Relaxed structures from a DFT study of interstitial Ni at the threading screw (c-type) dislocation in GaN (P63mc)

They can include metastable forms and reference structures, such as a clean host or a free molecule. Learned potentials proposed many of the starting structures, and made any amorphous part.

The defect in the dipole's cell (Ga336N336Ni, charge -1, net moment 1 μB), relaxed in r2SCAN:
673
Lattice="17.5781 -19.2567 2.5678 20.6375 19.2567 -2.5087 0 0 10.3674" pbc="T T T"
N 16.974 10.52 -1.36
N 15.391 13.278 -1.434
N 20.151 10.538 -1.251
N 23.317 10.564 -1.295
N 24.896 13.34 -1.282
N 18.568 13.287 -1.215
N 21.73 13.319 -1.164
N 20.129 16.075 -0.959
N 23.296 16.096 -0.988
Ga 13.753 8.689 -0.937
Ga 26.511 8.756 -0.856
Ga 15.351 11.439 -0.83
Ga 15.348 5.943 -0.669
Ga 24.922 5.991 -0.655
Ga 16.946 8.693 -0.698
Ga 23.33 8.729 -0.656
Ga 24.921 11.489 -0.717
Ga 20.142 8.707 -0.601
Ga 18.545 11.441 -0.636
Ga 21.734 11.467 -0.597
Ga 16.952 14.179 -0.615
Ga 18.547 5.957 -0.514
Ga 21.739 5.972 -0.508
Ga 20.131 14.205 -0.472
Ga 23.32 14.226 -0.506
Ga 16.959 3.21 -0.331
Ga 20.152 3.221 -0.281
Ga 23.336 3.237 -0.342
Ga 18.523 16.946 -0.261
N 4.247 3.238 -0.242
Ga 21.704 16.965 -0.226
Ga 12.198 0.465 0.022
Ga 15.389 0.469 -0.008
Ga 18.576 0.471 0
Ga 21.752 0.48 0.002
N 7.492 3.224 0.062
N 9.261 0.391 0.239
Ga 2.63 2.287 0.243
N 32.879 3.273 0.167
Ga 23.389 -2.267 0.354
Ga 5.824 2.284 0.36
Ga 34.488 2.267 0.443
Ga 13.828 -2.275 0.489
Ga 26.567 -2.257 0.549
N 9.05 5.936 0.496
N 31.246 5.985 0.558
Ga 24.98 -5.029 0.75
Ga 31.289 2.251 0.702
N 10.618 8.681 0.676
N 8.948 -3.133 0.79
N 10.738 3.206 0.805
N 29.608 3.231 0.772
N 29.661 8.746 0.782
N 7.431 -5.908 0.938
Ga 12.247 -5.009 0.926
Ga 10.635 -2.235 0.948
Ga 9.048 2.382 0.873
Ga 7.391 5.025 0.873
Ga 32.896 5.054 0.949
N 12.223 5.931 0.961
N 28.072 5.981 0.996
N 13.795 8.676 1.018
Ga 28.148 -5.041 1.125
N 31.412 -3.197 1.061
Ga 8.983 7.766 1.138
N 26.487 8.743 1.099
N 15.396 11.411 1.122
Ga 10.653 -7.75 1.172
N 24.901 11.503 1.237
N 5.814 -3.155 1.325
N 15.375 5.908 1.288
N 24.913 5.953 1.3
N 16.97 8.669 1.256
N 23.32 8.718 1.299
N 18.57 11.427 1.317
N 17.012 14.142 1.336
Ga 29.744 -7.803 1.41
Ga 9.064 -4.971 1.381
Ga 29.725 -2.285 1.394
N 13.802 3.131 1.433
N 26.518 3.163 1.364
Ga 10.583 5.017 1.385
Ga 29.723 5.037 1.411
N 18.558 5.923 1.441
N 21.739 5.939 1.447
N 20.149 8.689 1.352
N 21.733 11.474 1.356
N 23.313 14.255 1.449
Ga 7.476 -7.753 1.523
N 34.565 -3.214 1.457
Ga 12.165 7.774 1.52
N 20.148 14.226 1.483
Ga 31.336 -5.05 1.629
N 28.246 0.339 1.621
N 16.977 3.16 1.626
N 23.344 3.178 1.615
Ga 28.117 7.817 1.592
Ga 13.759 10.518 1.616
N 7.163 -0.365 1.672
N 20.161 3.174 1.675
Ga 26.524 10.575 1.74
N 18.559 16.98 1.696
N 21.719 17.003 1.728
Ga 5.875 -5.021 1.798
N 4.165 -0.387 1.813
N 32.947 -0.436 1.837
Ga 26.543 5.046 1.847
Ga 15.351 7.771 1.824
Ga 15.372 13.233 1.794
Ga 7.396 -2.246 1.899
N 1.029 -0.409 1.858
N 29.524 -0.367 1.939
N 36.091 -0.422 1.912
N 15.416 0.394 1.947
N 24.97 0.405 1.922
Ga 28.178 2.284 1.861
Ga 13.754 5.021 1.859
Ga 24.938 7.808 1.869
Ga 16.956 10.51 1.871
Ga 23.339 10.557 1.935
Ga 24.93 13.323 1.947
N 12.252 0.288 1.978
N 18.591 0.417 1.956
N 21.776 0.422 1.959
Ga 18.551 7.78 1.989
Ga 21.748 7.795 2.005
Ga 20.153 10.527 1.982
Ga 18.568 13.243 2.021
Ga 32.947 -2.35 2.069
Ga 12.231 2.218 2.053
Ga 16.955 5.036 2.09
Ga 23.35 5.053 2.092
Ga 21.74 13.297 2.066
Ga 4.247 -2.275 2.195
N 2.617 2.353 2.2
Ga 20.154 5.045 2.16
Ga 23.322 16.059 2.24
N 15.414 -16.014 2.342
N 18.615 -16.019 2.268
N 17.019 -2.334 2.279
N 20.208 -2.326 2.252
N 23.404 -2.331 2.314
Ga 8.805 0.347 2.316
Ga 15.385 2.287 2.314
Ga 24.962 2.305 2.275
N 5.803 2.381 2.31
Ga 20.135 16.036 2.27
N 13.84 -2.357 2.441
Ga 18.571 2.298 2.392
Ga 21.764 2.305 2.39
N 34.45 2.342 2.407
N 17.008 -13.279 2.533
N 20.212 -13.285 2.523
N 18.615 -5.067 2.485
N 21.807 -5.069 2.519
N 26.624 -2.39 2.525
N 18.611 -10.544 2.621
N 17.017 -7.802 2.645
N 20.212 -7.808 2.617
N 15.423 -5.072 2.596
Ga 31.358 0.393 2.597
Ga 2.599 0.462 2.598
Ga 5.714 0.476 2.593
N 13.813 -13.256 2.718
N 23.421 -13.3 2.692
N 21.813 -10.553 2.685
N 15.415 -10.532 2.717
N 23.407 -7.816 2.741
N 24.996 -5.078 2.705
Ga 17.01 -0.451 2.698
Ga 26.561 -0.469 2.676
Ga 20.188 -0.445 2.694
Ga 23.374 -0.439 2.708
Ga 34.501 0.436 2.666
Ga 37.658 0.45 2.673
Ga 17.02 -16.973 2.822
N 13.818 -7.802 2.821
Ga 13.848 -0.455 2.756
N 8.964 2.273 2.831
N 31.246 2.285 2.787
N 7.42 5.056 2.826
N 25.009 -10.575 2.905
N 12.236 -5.081 2.878
N 10.681 -2.416 2.908
N 32.846 5.073 2.897
N 12.208 -10.518 2.957
N 26.585 -7.849 3.005
Ga 18.619 -3.198 2.976
Ga 21.8 -3.194 2.998
Ga 4.197 3.21 2.985
Ga 18.607 -14.221 3.08
N 10.613 -7.757 3.129
N 28.162 -5.174 3.075
Ga 15.447 -3.203 3.074
Ga 24.983 -3.189 3.148
Ga 10.717 -0.53 3.113
N 9.029 7.755 3.096
Ga 15.424 -14.22 3.17
Ga 21.789 -14.225 3.155
Ga 20.2 -11.468 3.25
Ga 17.031 -5.953 3.213
Ga 20.208 -5.952 3.178
Ga 17.019 -11.465 3.263
Ga 18.615 -8.71 3.267
Ga 21.793 -8.714 3.319
Ga 23.381 -5.956 3.291
N 9.012 -4.981 3.341
N 29.83 -2.692 3.306
Ga 7.374 3.177 3.275
Ga 32.842 3.177 3.325
N 10.627 4.965 3.346
Ga 23.378 -11.48 3.401
Ga 13.838 -11.446 3.435
Ga 15.436 -8.705 3.367
N 29.784 -7.836 3.365
Ga 13.857 -5.962 3.402
Ga 12.304 -3.232 3.377
N 29.657 5.007 3.37
Ga 24.962 -8.739 3.522
N 7.436 -7.743 3.48
N 12.206 7.741 3.478
N 28.076 7.802 3.545
Ga 12.243 -8.689 3.605
Ga 26.526 -6.009 3.569
N 31.415 -5.134 3.576
Ga 28.111 -3.355 3.616
N 13.793 10.511 3.573
Ga 10.656 -11.451 3.738
Ga 10.657 -5.922 3.749
Ga 8.978 5.918 3.721
N 26.491 10.573 3.693
N 15.383 13.282 3.748
Ga 28.147 -8.735 3.841
N 5.846 -4.973 3.755
N 28.004 2.249 3.826
N 13.799 4.98 3.817
N 26.476 5.037 3.801
Ga 31.292 5.954 3.787
N 15.381 7.753 3.78
N 24.904 7.802 3.822
N 16.972 10.522 3.825
Ga 9.066 -8.682 3.935
N 7.429 -2.165 3.858
Ga 29.534 -0.918 3.859
N 18.56 7.771 3.942
Ga 10.573 8.686 3.905
N 20.149 10.54 3.935
N 23.319 10.561 3.888
N 24.897 13.334 3.902
Ga 29.745 -5.999 3.979
Ga 9.079 -3.157 3.994
N 33.07 -2.468 3.995
N 12.242 2.177 3.997
Ga 10.563 3.134 3.998
Ga 29.706 3.158 4.021
N 16.972 5.007 4.044
N 23.317 5.035 4.044
N 21.735 7.788 3.958
Ga 29.705 8.731 4.009
N 18.558 13.293 3.975
N 21.726 13.321 4.02
N 20.147 5.023 4.113
Ga 7.479 -5.921 4.165
N 4.255 -2.229 4.151
N 24.889 2.275 4.227
Ga 12.156 5.924 4.189
Ga 28.121 5.966 4.208
Ga 13.753 8.688 4.247
N 20.115 16.083 4.225
N 23.291 16.096 4.197
Ga 31.367 -3.319 4.297
N 15.386 2.246 4.267
N 18.564 2.264 4.346
N 21.735 2.273 4.343
Ga 26.525 8.733 4.324
N 31.302 -0.351 4.357
Ga 15.348 11.442 4.352
N 5.845 0.537 4.525
Ga 15.348 5.943 4.515
Ga 24.935 5.982 4.528
Ga 16.946 8.694 4.486
Ga 23.336 8.725 4.528
Ga 24.926 11.481 4.465
Ga 5.894 -3.17 4.551
N 20.155 -0.483 4.647
N 26.353 -0.522 4.628
N 2.641 0.503 4.551
N 34.494 0.482 4.616
N 37.672 0.494 4.628
Ga 26.527 3.245 4.589
Ga 20.143 8.708 4.583
Ga 18.542 11.445 4.551
Ga 21.734 11.467 4.586
Ga 16.937 14.187 4.582
Ga 34.582 -3.337 4.709
N 13.777 -0.504 4.712
N 16.978 -0.488 4.653
N 23.301 -0.486 4.66
Ga 13.745 3.197 4.655
Ga 18.548 5.958 4.669
Ga 21.743 5.971 4.676
Ga 20.126 14.211 4.712
Ga 23.319 14.224 4.678
N 17.005 -16.915 4.781
Ga 27.971 0.49 4.805
Ga 23.339 3.237 4.839
N 18.599 -3.225 4.931
Ga 33.049 -0.734 4.926
Ga 7.502 -0.401 4.911
N 4.243 3.239 4.942
Ga 16.958 3.211 4.852
Ga 20.152 3.222 4.902
Ga 18.502 16.962 4.918
N 18.602 -14.174 5.034
N 15.394 -3.225 5.03
N 21.798 -3.229 4.954
Ga 4.252 -0.447 5.048
Ga 21.696 16.967 4.959
N 15.405 -14.178 5.126
N 21.798 -14.169 5.109
N 20.209 -5.966 5.133
N 24.996 -3.24 5.108
Ga 1.05 -0.46 5.088
Ga 36.083 -0.473 5.145
N 10.462 -0.401 5.093
N 17.006 -11.438 5.217
N 20.206 -11.44 5.203
N 18.609 -8.702 5.22
N 17.006 -5.961 5.167
N 23.409 -5.977 5.247
Ga 12.197 0.464 5.206
Ga 15.387 0.469 5.176
Ga 18.57 0.471 5.184
Ga 21.738 0.481 5.187
Ga 24.875 0.503 5.15
N 7.491 3.227 5.246
N 15.406 -8.694 5.32
N 21.81 -8.711 5.273
N 12.168 -3.197 5.34
N 32.797 3.328 5.307
N 23.405 -11.458 5.355
N 13.806 -11.432 5.388
N 13.798 -5.952 5.359
N 9.26 0.391 5.422
Ga 2.624 2.288 5.427
Ga 18.596 -16.051 5.497
N 25.006 -8.738 5.478
N 26.597 -5.996 5.528
Ga 17.01 -2.28 5.509
Ga 20.196 -2.278 5.48
Ga 23.378 -2.269 5.54
Ga 5.822 2.286 5.544
Ga 15.41 -16.062 5.577
N 12.201 -8.687 5.561
N 28.193 -3.248 5.579
Ga 34.404 2.288 5.622
N 10.611 -11.452 5.696
N 10.592 -5.922 5.708
Ga 18.613 -5.031 5.716
Ga 21.797 -5.032 5.75
Ga 13.827 -2.277 5.673
Ga 26.547 -2.255 5.737
N 9.051 5.942 5.68
N 31.226 6.019 5.746
Ga 17.01 -13.3 5.762
Ga 20.191 -13.298 5.752
N 28.194 -8.747 5.799
Ga 20.205 -7.788 5.848
Ga 15.429 -5.03 5.826
Ga 13.833 -13.295 5.938
Ga 23.373 -13.308 5.92
Ga 15.427 -10.537 5.945
Ga 18.607 -10.543 5.852
Ga 21.791 -10.548 5.915
N 9.022 -8.686 5.891
Ga 17.022 -7.784 5.875
N 29.783 -5.984 5.939
Ga 24.973 -5.033 5.935
N 10.62 8.694 5.861
Ga 23.387 -7.795 5.971
N 8.947 -3.136 5.973
Ga 30.853 0.402 6.001
N 10.737 3.209 5.988
N 29.501 3.365 5.972
N 29.652 8.762 5.965
Ga 24.975 -10.567 6.135
Ga 13.836 -7.78 6.051
N 7.431 -5.915 6.121
Ga 12.245 -5.013 6.109
Ga 10.634 -2.237 6.132
Ga 9.048 2.384 6.057
Ga 7.392 5.028 6.057
Ga 32.899 5.107 6.121
N 12.222 5.937 6.145
Ga 12.241 -10.532 6.183
Ga 26.56 -7.809 6.239
N 31.344 -3.195 6.238
N 28.014 6.041 6.158
N 13.794 8.688 6.202
Ga 28.131 -5.047 6.321
Ga 31.247 2.627 6.335
Ga 8.987 7.773 6.322
N 26.467 8.766 6.277
N 15.392 11.436 6.306
Ga 10.652 -7.758 6.355
N 16.966 8.68 6.44
N 24.893 11.511 6.419
N 5.812 -3.158 6.509
N 26.481 3.191 6.543
N 15.374 5.913 6.472
N 24.896 5.966 6.483
N 20.141 8.7 6.536
N 23.311 8.726 6.481
N 18.558 11.453 6.502
N 21.727 11.479 6.539
N 16.983 14.213 6.532
Ga 29.739 -7.807 6.593
Ga 9.063 -4.975 6.564
Ga 29.658 -2.326 6.64
N 13.802 3.133 6.616
Ga 10.583 5.02 6.568
Ga 29.657 5.151 6.61
N 18.554 5.928 6.624
N 21.731 5.946 6.629
N 23.308 14.258 6.632
Ga 7.478 -7.761 6.707
N 34.524 -3.204 6.665
Ga 12.165 7.781 6.704
N 20.142 14.233 6.664
Ga 31.325 -5.05 6.799
N 28.105 0.365 6.764
N 16.975 3.162 6.809
N 23.33 3.186 6.796
Ga 28.094 7.855 6.776
Ga 13.759 10.531 6.8
N 7.16 -0.367 6.856
N 32.876 -0.438 6.893
N 20.155 3.177 6.858
Ga 26.515 10.589 6.923
N 18.564 16.995 6.869
N 21.717 17.003 6.912
Ga 5.875 -5.025 6.981
N 1.014 -0.406 7.043
N 4.159 -0.388 6.997
N 29.367 -0.379 6.974
Ga 13.754 5.024 7.043
Ga 26.524 5.069 7.036
Ga 15.349 7.777 7.008
Ga 15.365 13.26 6.982
Ga 7.394 -2.248 7.083
N 36.045 -0.398 7.101
N 15.415 0.395 7.131
N 18.589 0.418 7.14
N 21.769 0.425 7.144
N 24.955 0.418 7.112
Ga 28.131 2.323 7.065
Ga 24.928 7.818 7.052
Ga 16.951 10.523 7.055
Ga 23.333 10.563 7.118
Ga 24.925 13.328 7.13
N 12.252 0.29 7.161
Ga 12.231 2.22 7.236
Ga 18.547 7.786 7.172
Ga 21.741 7.802 7.188
Ga 20.143 10.54 7.164
Ga 18.547 13.279 7.202
Ga 21.733 13.301 7.249
Ga 32.887 -2.3 7.273
Ga 16.953 5.038 7.274
Ga 20.149 5.048 7.344
Ga 23.34 5.059 7.275
Ga 4.244 -2.277 7.379
N 20.21 -2.325 7.436
N 2.615 2.353 7.383
Ga 23.32 16.06 7.423
N 15.377 -16.027 7.535
N 18.601 -16.022 7.453
N 17.02 -2.333 7.463
N 23.411 -2.326 7.499
Ga 8.803 0.346 7.498
Ga 15.384 2.288 7.497
Ga 24.944 2.318 7.46
N 5.802 2.38 7.493
Ga 20.128 16.039 7.452
N 13.84 -2.355 7.624
Ga 18.569 2.3 7.576
Ga 21.757 2.308 7.573
N 34.428 2.384 7.582
N 17.002 -13.284 7.716
N 20.21 -13.285 7.707
N 18.618 -5.066 7.669
N 21.813 -5.066 7.704
N 26.643 -2.345 7.716
N 18.611 -10.545 7.805
N 17.019 -7.8 7.827
N 20.215 -7.807 7.801
N 15.424 -5.071 7.779
Ga 2.591 0.462 7.78
Ga 5.712 0.475 7.776
N 23.423 -13.295 7.877
N 13.816 -13.238 7.891
N 15.417 -10.527 7.898
N 21.815 -10.55 7.869
N 23.414 -7.808 7.926
N 25.01 -5.061 7.889
Ga 13.848 -0.454 7.939
Ga 17.009 -0.45 7.882
Ga 20.185 -0.445 7.879
Ga 23.369 -0.434 7.892
Ga 26.556 -0.435 7.885
Ga 34.411 0.455 7.857
Ga 37.635 0.454 7.856
Ga 16.999 -16.972 8.007
N 13.819 -7.798 8.004
N 8.964 2.272 8.014
N 7.421 5.056 8.01
N 25.016 -10.56 8.091
N 12.207 -10.508 8.139
N 12.236 -5.079 8.061
N 10.681 -2.415 8.092
Ni 31.816 0.873 8.07
N 32.877 5.168 8.076
N 26.604 -7.807 8.194
Ga 18.621 -3.197 8.159
Ga 21.807 -3.192 8.182
N 31.179 2.705 8.245
Ga 4.197 3.21 8.168
Ga 18.604 -14.221 8.263
Ga 21.79 -14.223 8.339
N 10.612 -7.751 8.311
N 28.209 -5.051 8.281
Ga 15.448 -3.202 8.257
Ga 25.007 -3.174 8.329
Ga 10.717 -0.529 8.295
N 9.031 7.758 8.28
Ga 15.415 -14.22 8.353
Ga 17.018 -11.466 8.446
Ga 20.201 -11.467 8.433
Ga 17.033 -5.951 8.396
Ga 20.212 -5.951 8.362
Ga 15.439 -8.7 8.549
Ga 18.617 -8.709 8.45
Ga 21.798 -8.71 8.503
Ga 23.394 -5.947 8.474
N 9.011 -4.979 8.525
Ga 7.374 3.177 8.458
N 10.628 4.966 8.53
Ga 23.383 -11.472 8.584
Ga 13.842 -11.431 8.617
N 29.788 -7.806 8.551
Ga 13.858 -5.959 8.586
Ga 12.305 -3.23 8.56
N 29.946 -2.397 8.598
Ga 32.918 3.311 8.597
N 29.597 5.155 8.559
Ga 24.977 -8.717 8.705
N 7.431 -7.736 8.664
Ga 26.567 -5.951 8.75
N 12.207 7.742 8.661
N 28.054 7.851 8.732
Ga 12.244 -8.681 8.788
N 31.419 -5.075 8.754
Ga 28.223 -3.197 8.833
N 13.796 10.512 8.756
Ga 10.652 -11.423 8.926
Ga 10.657 -5.917 8.932
N 5.844 -4.971 8.939
Ga 8.979 5.919 8.905
N 26.483 10.591 8.878
Ga 28.154 -8.719 9.026
N 7.429 -2.165 9.041
Ga 29.927 -0.458 8.972
N 27.984 2.3 9.003
N 13.799 4.981 9
N 26.463 5.063 8.992
Ga 31.29 5.989 8.966
N 15.382 7.753 8.963
N 24.897 7.813 9.007
Ga 9.063 -8.669 9.12
N 18.559 7.771 9.125
N 21.732 7.789 9.141
Ga 10.575 8.689 9.088
Ga 29.758 -5.965 9.164
Ga 9.079 -3.155 9.178
N 33.01 -2.243 9.225
N 12.243 2.178 9.18
Ga 10.564 3.134 9.181
Ga 29.617 3.318 9.196
N 16.972 5.007 9.228
N 23.311 5.037 9.228
Ga 29.701 8.748 9.192
Ga 7.477 -5.916 9.349
N 4.255 -2.229 9.334
N 20.145 5.023 9.297
N 24.884 2.281 9.413
Ga 12.156 5.925 9.372
Ga 28.087 6.029 9.409
Ga 31.397 -3.269 9.496
N 15.387 2.247 9.451
N 18.564 2.264 9.53
N 21.735 2.273 9.527
Ga 5.894 -3.169 9.734
N 2.648 0.503 9.732
N 5.848 0.536 9.708
N 16.981 -0.487 9.837
N 20.165 -0.482 9.832
N 23.327 -0.482 9.845
N 26.436 -0.491 9.848
N 34.54 0.501 9.825
N 37.688 0.498 9.809
Ga 13.746 3.197 9.839
Ga 26.515 3.254 9.771
Ga 34.531 -3.23 9.876
N 13.778 -0.503 9.895
N 17.002 -16.911 9.963
Ga 28.103 0.47 10.005
N 31.372 0.54 9.956
N 18.602 -3.222 10.114
N 21.805 -3.225 10.138
Ga 7.504 -0.401 10.094
N 18.605 -14.172 10.218
N 15.396 -3.223 10.213
Ga 32.917 -0.47 10.229
Ga 4.255 -0.447 10.231
N 15.41 -14.164 10.309
N 21.799 -14.169 10.292
N 20.213 -5.963 10.316
N 25.012 -3.232 10.289
Ga 1.058 -0.46 10.269
Ga 36.099 -0.476 10.317
N 10.464 -0.4 10.276
Ga 24.913 0.505 10.329
N 17.01 -11.432 10.4
N 20.209 -11.439 10.386
N 18.612 -8.698 10.403
N 17.01 -5.956 10.35
N 23.416 -5.973 10.43
N 23.408 -11.456 10.538
N 15.413 -8.682 10.503
N 21.813 -8.709 10.457
N 13.8 -5.946 10.542
N 12.169 -3.194 10.523
N 13.819 -11.397 10.57
Ga 15.414 -16.053 10.75
Ga 18.596 -16.05 10.68
N 12.204 -8.674 10.744
N 25.011 -8.732 10.66
N 26.612 -5.981 10.705
Ga 17.013 -2.279 10.692
Ga 20.201 -2.277 10.664
N 28.244 -3.211 10.775
Ga 17.017 -13.295 10.945
Ga 20.193 -13.297 10.936
N 10.611 -11.416 10.882
N 10.593 -5.916 10.891
Ga 18.617 -5.028 10.899
Ga 21.801 -5.03 10.932
Ga 18.612 -10.539 11.035
N 28.2 -8.741 10.982
Ga 20.208 -7.786 11.031
Ga 15.432 -5.027 11.01
Ga 23.374 -13.308 11.103
Ga 13.861 -13.248 11.13
Ga 15.439 -10.52 11.131
Ga 21.793 -10.546 11.098
N 9.021 -8.67 11.075
Ga 17.027 -7.777 11.059
N 29.802 -5.975 11.12
Ga 13.84 -7.773 11.235
Ga 23.39 -7.793 11.154
Ga 24.977 -10.565 11.317
Ga 12.246 -10.515 11.369
Ga 26.565 -7.803 11.418
